Relaxed structures from a DFT study of Si(CH3)(OC(CH3)(CHC(CH3)(O))) adsorbed on Cu(111)

They can include metastable forms and reference structures, such as a clean host or a free molecule. Learned potentials proposed many of the starting structures, and made any amorphous part.

A slab (C6Cu64H10O2Si), relaxed in rev-vdW-DF2 with the first 32 atoms held:
83
Lattice="10.2041 0 0 -5.102 8.837 0 0 0 25" pbc="T T F"
Cu 1.276 0.736 6
Cu 3.826 0.736 6
Cu 6.378 0.736 6
Cu 8.929 0.736 6
Cu 0 2.946 6
Cu 2.551 2.946 6
Cu 5.102 2.946 6
Cu 7.653 2.946 6
Cu -1.276 5.155 6
Cu 1.275 5.155 6
Cu 3.826 5.155 6
Cu 6.378 5.155 6
Cu -2.551 7.364 6
Cu 0 7.364 6
Cu 2.551 7.364 6
Cu 5.102 7.364 6
Cu 0 0 8.083
Cu 2.551 0 8.083
Cu 5.102 0 8.083
Cu 7.653 0 8.083
Cu -1.276 2.209 8.083
Cu 1.275 2.209 8.083
Cu 3.826 2.209 8.083
Cu 6.378 2.209 8.083
Cu -2.551 4.418 8.083
Cu 0 4.418 8.083
Cu 2.551 4.418 8.083
Cu 5.102 4.418 8.083
Cu -3.827 6.628 8.083
Cu -1.276 6.628 8.083
Cu 1.276 6.628 8.083
Cu 3.826 6.628 8.083
Cu -0.038 1.49 10.144
Cu 2.51 1.494 10.14
Cu 5.075 1.487 10.136
Cu 7.623 1.49 10.149
Cu -1.307 3.698 10.142
Cu 3.79 3.697 10.141
Cu 6.348 3.7 10.144
Cu 2.521 5.918 10.116
Cu 1.242 3.707 10.15
Cu -2.584 5.929 10.168
Cu -0.011 5.913 10.172
Cu 5.06 5.912 10.15
Cu -3.85 8.115 10.17
Cu -1.314 8.102 10.181
Cu 1.246 8.11 10.164
Cu 3.781 8.121 10.154
Cu 1.218 0.779 12.194
Cu 3.79 0.786 12.158
Cu 6.338 0.776 12.21
Cu 8.884 0.774 12.222
Cu -0.045 2.968 12.215
Cu 2.508 2.96 12.226
Cu 5.069 2.963 12.208
Cu 7.614 2.97 12.216
Cu 1.269 5.148 12.245
Cu 3.785 5.147 12.192
Cu -1.307 5.163 12.178
Cu 6.331 5.161 12.189
Cu 5.035 7.391 12.191
Cu -2.623 7.375 12.32
Cu -0.039 7.4 12.257
Cu 2.514 7.425 12.278
Si 2.461 6.038 14.127
O -2.707 7.731 14.493
H -0.981 4.651 14.594
H 4.811 5.566 14.87
C -0.381 7.811 15.002
C -1.728 8.356 14.969
H 0.446 8.523 15.07
H 2.217 1.314 15.221
C -0.078 6.486 15.199
H 3.998 1.566 15.293
O 1.211 6.12 15.3
C -1.037 5.373 15.435
C 3.846 5.725 15.369
H -2.071 5.719 15.526
C 3.17 0.891 15.56
H 3.602 4.843 15.983
H 3.931 6.599 16.035
H -0.721 4.822 16.335
H 3.158 0.806 16.661

A slab (C6Cu64H10O2Si), relaxed in rev-vdW-DF2 with the first 32 atoms held:
83
Lattice="10.2041 0 0 -5.102 8.837 0 0 0 25" pbc="T T F"
Cu 1.276 0.736 6
Cu 3.826 0.736 6
Cu 6.378 0.736 6
Cu 8.929 0.736 6
Cu 0 2.946 6
Cu 2.551 2.946 6
Cu 5.102 2.946 6
Cu 7.653 2.946 6
Cu -1.276 5.155 6
Cu 1.275 5.155 6
Cu 3.826 5.155 6
Cu 6.378 5.155 6
Cu -2.551 7.364 6
Cu 0 7.364 6
Cu 2.551 7.364 6
Cu 5.102 7.364 6
Cu 0 0 8.083
Cu 2.551 0 8.083
Cu 5.102 0 8.083
Cu 7.653 0 8.083
Cu -1.276 2.209 8.083
Cu 1.275 2.209 8.083
Cu 3.826 2.209 8.083
Cu 6.378 2.209 8.083
Cu -2.551 4.418 8.083
Cu 0 4.418 8.083
Cu 2.551 4.418 8.083
Cu 5.102 4.418 8.083
Cu -3.827 6.628 8.083
Cu -1.276 6.628 8.083
Cu 1.276 6.628 8.083
Cu 3.826 6.628 8.083
Cu -1.31 3.698 10.143
Cu 1.247 3.689 10.149
Cu 6.344 3.7 10.136
Cu -2.589 5.917 10.141
Cu -0.041 5.917 10.136
Cu -3.852 8.129 10.145
Cu -1.309 8.124 10.126
Cu 1.239 8.121 10.147
Cu 3.799 8.126 10.148
Cu -0.016 1.483 10.165
Cu 2.518 1.492 10.165
Cu 5.051 1.487 10.156
Cu 7.619 1.493 10.151
Cu 3.783 3.714 10.193
Cu 2.534 5.909 10.168
Cu 5.055 5.905 10.177
Cu 6.339 0.763 12.216
Cu 8.88 0.77 12.227
Cu -0.057 2.973 12.21
Cu 2.495 2.978 12.249
Cu 5.076 2.962 12.185
Cu 7.612 2.972 12.216
Cu -1.318 5.172 12.205
Cu 1.21 5.184 12.153
Cu 6.351 5.173 12.195
Cu -2.57 7.373 12.192
Cu -0.036 7.385 12.222
Cu 2.507 7.413 12.196
Cu 5.069 7.411 12.199
Cu 3.803 0.728 12.25
Cu 1.207 0.771 12.303
Cu 3.803 5.202 12.33
Si 2.481 0.13 14.139
O 3.42 5.484 14.504
H 5.321 2.534 14.609
H -3.336 6.679 14.886
C 2.252 3.474 15.017
C 2.408 4.918 14.981
H 1.234 3.08 15.077
C 3.277 2.583 15.215
H 0.306 5.35 15.249
H 1.384 6.792 15.244
O 2.997 1.272 15.312
C -2.985 7.594 15.382
C 4.709 2.907 15.457
H 4.886 3.981 15.562
C 1.287 5.745 15.559
H -2.075 7.37 15.961
H -3.764 7.943 16.08
H 5.049 2.357 16.349
H 1.329 5.689 16.66

A slab (C6Cu64H10O2Si), relaxed in rev-vdW-DF2 with the first 32 atoms held:
83
Lattice="10.2041 0 0 -5.102 8.837 0 0 0 25" pbc="T T F"
Cu 1.276 0.736 6
Cu 3.826 0.736 6
Cu 6.378 0.736 6
Cu 8.929 0.736 6
Cu 0 2.946 6
Cu 2.551 2.946 6
Cu 5.102 2.946 6
Cu 7.653 2.946 6
Cu -1.276 5.155 6
Cu 1.275 5.155 6
Cu 3.826 5.155 6
Cu 6.378 5.155 6
Cu -2.551 7.364 6
Cu 0 7.364 6
Cu 2.551 7.364 6
Cu 5.102 7.364 6
Cu 0 0 8.083
Cu 2.551 0 8.083
Cu 5.102 0 8.083
Cu 7.653 0 8.083
Cu -1.276 2.209 8.083
Cu 1.275 2.209 8.083
Cu 3.826 2.209 8.083
Cu 6.378 2.209 8.083
Cu -2.551 4.418 8.083
Cu 0 4.418 8.083
Cu 2.551 4.418 8.083
Cu 5.102 4.418 8.083
Cu -3.827 6.628 8.083
Cu -1.276 6.628 8.083
Cu 1.276 6.628 8.083
Cu 3.826 6.628 8.083
Cu 2.514 1.49 10.142
Cu 5.073 1.493 10.144
Cu 7.621 1.491 10.143
Cu 1.244 3.71 10.117
Cu 3.784 3.704 10.15
Cu -3.868 8.123 10.14
Cu -1.302 8.117 10.135
Cu 1.245 8.12 10.149
Cu 3.788 8.119 10.145
Cu -0.034 1.499 10.151
Cu -1.288 3.705 10.171
Cu 6.345 3.722 10.169
Cu -2.59 5.895 10.179
Cu -0.03 5.903 10.164
Cu 2.505 5.913 10.155
Cu 5.077 5.907 10.17
Cu 1.231 0.754 12.224
Cu 3.793 0.758 12.207
Cu 6.337 0.765 12.217
Cu 8.882 0.762 12.216
Cu -0.011 2.94 12.247
Cu 2.51 2.943 12.192
Cu 5.055 2.956 12.19
Cu 7.619 2.958 12.18
Cu 3.759 5.184 12.191
Cu -2.587 7.418 12.154
Cu -0.039 7.406 12.209
Cu 2.506 7.404 12.223
Cu 5.043 7.41 12.194
Cu -1.316 5.194 12.254
Cu 1.238 5.217 12.279
Cu 6.307 5.172 12.32
Si 1.151 3.832 14.13
O 6.217 5.616 14.483
H 7.903 2.517 14.597
H 3.485 3.281 14.867
C -1.662 5.671 15
C -3.004 6.23 14.962
H -0.827 6.373 15.067
C -1.376 4.343 15.199
H -4.144 8.036 15.218
O -0.092 3.961 15.306
H -2.36 8.271 15.285
C 7.855 3.243 15.436
C 2.529 3.48 15.369
H 6.825 3.602 15.522
C -3.194 7.604 15.555
H 2.254 2.614 15.992
H 2.649 4.357 16.026
H 8.16 2.691 16.339
H -3.203 7.52 16.655

A slab (C6Cu64H10O2Si), relaxed in rev-vdW-DF2 with the first 32 atoms held:
83
Lattice="10.2041 0 0 -5.102 8.837 0 0 0 25" pbc="T T F"
Cu 1.276 0.736 6
Cu 3.826 0.736 6
Cu 6.378 0.736 6
Cu 8.929 0.736 6
Cu 0 2.946 6
Cu 2.551 2.946 6
Cu 5.102 2.946 6
Cu 7.653 2.946 6
Cu -1.276 5.155 6
Cu 1.275 5.155 6
Cu 3.826 5.155 6
Cu 6.378 5.155 6
Cu -2.551 7.364 6
Cu 0 7.364 6
Cu 2.551 7.364 6
Cu 5.102 7.364 6
Cu 0 0 8.083
Cu 2.551 0 8.083
Cu 5.102 0 8.083
Cu 7.653 0 8.083
Cu -1.276 2.209 8.083
Cu 1.275 2.209 8.083
Cu 3.826 2.209 8.083
Cu 6.378 2.209 8.083
Cu -2.551 4.418 8.083
Cu 0 4.418 8.083
Cu 2.551 4.418 8.083
Cu 5.102 4.418 8.083
Cu -3.827 6.628 8.083
Cu -1.276 6.628 8.083
Cu 1.276 6.628 8.083
Cu 3.826 6.628 8.083
Cu -0.034 1.488 10.133
Cu 2.51 1.49 10.141
Cu 5.067 1.494 10.135
Cu 3.792 3.699 10.135
Cu -2.586 5.91 10.146
Cu -1.315 8.115 10.143
Cu 1.248 8.116 10.147
Cu 7.64 1.482 10.158
Cu -1.306 3.698 10.151
Cu 1.242 3.715 10.185
Cu 6.345 3.702 10.15
Cu -0.018 5.897 10.185
Cu 2.505 5.909 10.183
Cu 5.067 5.928 10.153
Cu -3.872 8.117 10.151
Cu 3.799 8.12 10.156
Cu 1.235 0.774 12.192
Cu 3.789 0.757 12.198
Cu 6.331 0.776 12.176
Cu 2.531 2.947 12.198
Cu -0.058 2.96 12.215
Cu 5.064 2.964 12.21
Cu 7.603 2.975 12.219
Cu -1.337 5.175 12.214
Cu 3.808 5.16 12.164
Cu 6.337 5.174 12.223
Cu -2.597 7.381 12.216
Cu -0.06 7.4 12.193
Cu 2.496 7.406 12.214
Cu 8.902 0.792 12.272
Cu 1.214 5.162 12.339
Cu 5.056 7.357 12.298
Si 4.891 8.75 14.16
O 1.73 4.931 14.398
H 7.028 1.568 14.799
H 2.135 0.457 14.855
H 0.666 7.218 14.866
H 4.443 5.614 15.002
C 2.328 5.865 14.995
C 1.749 7.192 15.023
C 2.365 8.38 15.313
C 1.184 0.279 15.376
O 3.698 8.503 15.386
H 5.633 0.668 15.478
C 6.718 0.81 15.543
C 3.605 5.537 15.72
H 0.927 1.168 15.973
H 3.559 4.493 16.055
H -3.799 8.258 16.058
H 6.981 1.211 16.535
H 3.809 6.217 16.555

A slab (C6Cu64H10O2Si), relaxed in rev-vdW-DF2 with the first 32 atoms held:
83
Lattice="10.2041 0 0 -5.102 8.837 0 0 0 25" pbc="T T F"
Cu 1.276 0.736 6
Cu 3.826 0.736 6
Cu 6.378 0.736 6
Cu 8.929 0.736 6
Cu 0 2.946 6
Cu 2.551 2.946 6
Cu 5.102 2.946 6
Cu 7.653 2.946 6
Cu -1.276 5.155 6
Cu 1.275 5.155 6
Cu 3.826 5.155 6
Cu 6.378 5.155 6
Cu -2.551 7.364 6
Cu 0 7.364 6
Cu 2.551 7.364 6
Cu 5.102 7.364 6
Cu 0 0 8.083
Cu 2.551 0 8.083
Cu 5.102 0 8.083
Cu 7.653 0 8.083
Cu -1.276 2.209 8.083
Cu 1.275 2.209 8.083
Cu 3.826 2.209 8.083
Cu 6.378 2.209 8.083
Cu -2.551 4.418 8.083
Cu 0 4.418 8.083
Cu 2.551 4.418 8.083
Cu 5.102 4.418 8.083
Cu -3.827 6.628 8.083
Cu -1.276 6.628 8.083
Cu 1.276 6.628 8.083
Cu 3.826 6.628 8.083
Cu -0.037 1.49 10.142
Cu 2.522 1.493 10.144
Cu 5.071 1.491 10.142
Cu -1.306 3.711 10.117
Cu -3.853 8.117 10.135
Cu -1.305 8.12 10.149
Cu 1.237 8.12 10.144
Cu 3.785 8.123 10.14
Cu 7.62 1.5 10.151
Cu 1.233 3.704 10.151
Cu 3.794 3.721 10.169
Cu 6.366 3.706 10.172
Cu -2.582 5.903 10.162
Cu -0.045 5.914 10.153
Cu 2.527 5.907 10.17
Cu 5.063 5.895 10.18
Cu 1.242 0.757 12.208
Cu 3.787 0.765 12.216
Cu 6.333 0.763 12.215
Cu 8.885 0.753 12.225
Cu -0.042 2.941 12.195
Cu 7.647 2.942 12.249
Cu 2.504 2.955 12.19
Cu 5.07 2.957 12.179
Cu 1.209 5.184 12.19
Cu -2.59 7.407 12.209
Cu -0.044 7.405 12.222
Cu 2.493 7.409 12.193
Cu 5.066 7.417 12.156
Cu -1.313 5.222 12.272
Cu 3.755 5.17 12.32
Cu 6.338 5.194 12.255
Si -1.368 3.852 14.128
O 3.671 5.56 14.49
H 5.388 2.479 14.597
H 0.987 3.415 14.875
C 5.998 5.638 14.998
C 4.651 6.185 14.963
H -3.378 6.349 15.064
C 6.298 4.313 15.197
H 3.5 7.985 15.206
O 7.586 3.945 15.3
H 5.282 8.23 15.291
C 5.337 3.203 15.437
C 0.018 3.55 15.372
H 4.304 3.552 15.53
C 4.449 7.558 15.552
H -0.212 2.658 15.976
H 0.083 4.419 16.047
H 5.653 2.652 16.337
H 4.428 7.473 16.653
